Relaxed structures: Fm-3m PbF2(110) on Fddd Sc2S3(001)

3 cells of PbF2(110) on 2 of Sc2S3(001), with [1-1-2] along [100]; the film is strained by +2.3% and +1.7% in the plane and −2.2% along its normal. The learned potential PET-MAD placed the film on the substrate, for up to three pairs of terminations. DFT then relaxed up to 6 Å on each side of the interface, with the rest of the substrate held and the rest of the film rigid, and the same atoms of each slab alone.

The interface (54 F, 27 Pb, 48 S and 32 Sc atoms), relaxed in r2SCAN+rVV10:
161
Lattice="-4.2809 6.0181 0 -8.4602 -6.0181 0 0 0 51.2" pbc="T T F"
S -8.631 -1.587 6.502
S -2.26 -1.587 6.502
S -10.482 1.589 6.506
S -4.112 1.589 6.506
Sc -10.602 -3.004 6.767
Sc -4.231 -3.004 6.767
Sc -7.418 -3.007 8.242
Sc -5.329 3.011 8.242
Sc -9.556 0.003 8.278
Sc -3.186 0.003 8.278
S -11.659 -1.502 8.372
S -5.288 -1.502 8.372
S -7.459 1.504 8.371
S -1.088 1.504 8.371
S -6.328 -4.445 10.107
S -8.501 -1.571 10.107
S -4.239 1.573 10.107
S -6.412 4.447 10.107
Sc -4.231 -3.009 10.222
Sc -2.141 3.01 10.222
S -9.531 -4.447 12.043
Sc -7.415 -3.009 11.984
S -5.3 -1.571 12.043
S -7.441 1.571 12.043
Sc -5.326 3.009 11.984
S -3.211 4.447 12.043
S -6.379 -4.466 13.829
S -8.452 -1.552 13.829
Sc -6.371 0 13.776
Sc 0 0 13.776
S -4.289 1.552 13.829
S -6.362 4.467 13.829
Sc -4.23 -3.009 13.882
Sc -2.14 3.009 13.882
S -9.468 -4.535 15.616
S -5.363 -1.483 15.616
S -7.378 1.483 15.616
S -3.273 4.535 15.616
Sc -7.415 -3.009 15.675
Sc -5.326 3.009 15.675
Sc -6.371 0 17.497
Sc 0 0 17.497
S -6.408 -4.492 17.556
S -8.423 -1.526 17.556
S -4.318 1.526 17.556
S -6.333 4.492 17.556
S -5.334 -1.457 19.343
Sc -9.556 0 19.29
Sc -3.185 0 19.29
S -7.407 1.457 19.343
S -1.037 1.457 19.343
S -3.244 4.561 19.343
Sc -7.415 -3.009 19.395
Sc -5.326 3.009 19.395
S -8.486 -1.438 21.129
S -2.115 -1.438 21.129
S -10.626 1.438 21.129
S -4.255 1.438 21.129
Sc -6.371 0 21.188
Sc 0 0 21.188
Sc -9.56 -0.011 23.004
Sc -3.184 0.006 23.005
S -7.463 1.433 23.049
S -11.659 -1.46 23.063
S -5.289 -1.425 23.051
S -1.083 1.444 23.066
Sc -10.593 -3.017 24.848
Sc -4.248 -3.003 24.8
S -2.155 -1.494 24.834
S -10.597 1.486 24.811
S -8.533 -1.456 24.903
Sc -6.383 0.002 24.876
S -4.229 1.466 24.903
Sc -4.28 6.007 24.881
S -5.346 -1.538 26.614
S -11.536 -1.441 26.647
S -1.199 1.394 26.614
S -7.431 1.568 26.606
Sc -3.238 -0.089 26.713
Sc -9.537 0.106 26.708
F -2.473 -1.342 28.124
F -10.469 1.289 28.07
Pb -4.971 3.046 28.148
F -8.744 -0.711 28.365
F -3.91 0.85 28.351
Pb -8.158 -3.092 28.54
Pb -4.404 -3.065 28.943
F -6.482 2.575 29.923
F -9.808 -2.598 30.102
F -6.544 -2.543 30.139
F -4.317 4.332 30.072
Pb -10.706 -0.341 30.268
F -8.293 -4.73 30.446
F -4.142 -1.307 30.518
Pb -6.31 0.167 30.534
Pb -2.24 0.16 30.475
F -8.691 1.08 30.824
F -4.265 1.249 30.998
Pb -8.484 -3.016 32.384
F -10.764 -1.274 32.42
F -2.073 -1.274 32.36
Pb -4.395 3.134 32.444
Pb -4.376 -3.006 32.517
F -6.383 -1.206 32.465
F -6.482 1.64 32.509
F -2.022 1.626 32.466
F -6.443 -4.236 32.658
F -8.533 -4.426 34.507
F -8.555 -1.373 34.507
F -4.308 -1.373 34.507
Pb -10.684 0.109 34.508
Pb -6.437 0.109 34.508
Pb -2.19 0.109 34.508
F -8.567 1.592 34.507
F -4.32 1.592 34.507
F -4.342 4.645 34.507
F -6.415 -4.382 36.546
Pb -8.544 -2.9 36.547
Pb -4.297 -2.9 36.547
F -10.674 -1.417 36.546
F -6.427 -1.417 36.546
F -2.18 -1.417 36.546
F -6.449 1.636 36.546
F -2.202 1.636 36.546
Pb -4.331 3.118 36.547
F -8.533 -4.426 38.585
F -8.555 -1.373 38.585
F -4.308 -1.373 38.585
Pb -10.684 0.109 38.585
Pb -6.437 0.109 38.585
Pb -2.19 0.109 38.585
F -8.567 1.592 38.585
F -4.32 1.592 38.585
F -4.342 4.645 38.585
F -6.411 -4.367 40.613
Pb -8.549 -2.899 40.592
Pb -4.302 -2.899 40.592
F -10.671 -1.436 40.607
F -6.424 -1.436 40.607
F -2.177 -1.436 40.607
F -6.445 1.651 40.613
F -2.197 1.651 40.613
Pb -4.335 3.119 40.592
F -8.543 -4.346 42.769
F -8.558 -1.452 42.765
F -4.311 -1.452 42.765
Pb -10.694 0.11 42.805
Pb -6.447 0.11 42.805
Pb -2.2 0.11 42.805
F -8.577 1.672 42.769
F -4.33 1.672 42.769
F -4.345 4.566 42.765
F -6.4 -4.296 44.577
Pb -8.614 -2.9 44.622
Pb -4.367 -2.9 44.622
F -10.656 -1.516 44.566
F -6.409 -1.516 44.566
F -2.162 -1.516 44.566
F -6.434 1.722 44.577
F -2.187 1.722 44.577
Pb -4.401 3.118 44.622

The strained slab of Fm-3m PbF2(110) alone (54 F and 27 Pb atoms), relaxed in r2SCAN+rVV10:
81
Lattice="-4.2809 6.0181 0 -8.4602 -6.0181 0 0 0 30.24" pbc="T T F"
F -6.403 -4.319 7.129
Pb -8.625 -2.928 7.079
Pb -4.382 -2.926 7.081
F -10.66 -1.552 7.134
F -6.414 -1.544 7.133
F -6.438 1.698 7.13
F -2.188 1.693 7.122
Pb -4.414 3.089 7.075
F -6.448 4.472 7.137
F -8.553 -4.385 8.916
F -8.569 -1.474 8.921
F -4.323 -1.47 8.921
Pb -10.702 0.077 8.89
Pb -6.458 0.081 8.894
Pb -2.206 0.08 8.893
F -8.588 1.637 8.918
F -4.341 1.632 8.916
F -4.36 4.543 8.916
F -6.427 -4.395 11.071
Pb -8.556 -2.928 11.092
Pb -4.307 -2.926 11.093
F -10.682 -1.463 11.074
F -6.432 -1.464 11.07
F -2.182 -1.457 11.073
F -6.464 1.624 11.073
F -2.216 1.622 11.07
Pb -4.345 3.089 11.091
F -8.545 -4.451 13.082
F -8.567 -1.398 13.082
F -4.32 -1.398 13.082
Pb -10.696 0.084 13.082
Pb -6.449 0.084 13.082
Pb -2.202 0.084 13.082
F -8.579 1.567 13.082
F -4.332 1.567 13.082
F -4.354 4.62 13.082
F -6.427 -4.407 15.12
Pb -8.556 -2.925 15.121
Pb -4.308 -2.925 15.121
F -10.685 -1.442 15.12
F -6.438 -1.442 15.12
F -2.191 -1.442 15.12
F -6.46 1.611 15.12
F -2.213 1.611 15.12
Pb -4.342 3.093 15.121
F -8.545 -4.451 17.159
F -8.567 -1.398 17.159
F -4.32 -1.398 17.159
Pb -10.696 0.084 17.16
Pb -6.449 0.084 17.16
Pb -2.202 0.084 17.16
F -8.579 1.567 17.159
F -4.332 1.567 17.159
F -4.354 4.62 17.159
F -6.422 -4.393 19.187
Pb -8.56 -2.924 19.166
Pb -4.313 -2.924 19.166
F -10.682 -1.461 19.182
F -6.435 -1.461 19.182
F -2.188 -1.461 19.182
F -6.456 1.626 19.187
F -2.209 1.626 19.187
Pb -4.347 3.094 19.166
F -8.555 -4.371 21.343
F -8.57 -1.477 21.339
F -4.323 -1.477 21.339
F -8.588 1.647 21.343
F -4.341 1.647 21.343
F -4.357 4.541 21.339
Pb -10.706 0.085 21.379
Pb -6.459 0.085 21.379
Pb -2.212 0.085 21.379
F -10.668 -1.541 23.14
F -6.421 -1.541 23.14
F -2.174 -1.542 23.14
F -6.412 -4.321 23.151
Pb -8.626 -2.925 23.196
Pb -4.379 -2.925 23.196
F -6.446 1.697 23.151
F -2.199 1.697 23.151
Pb -4.413 3.093 23.196
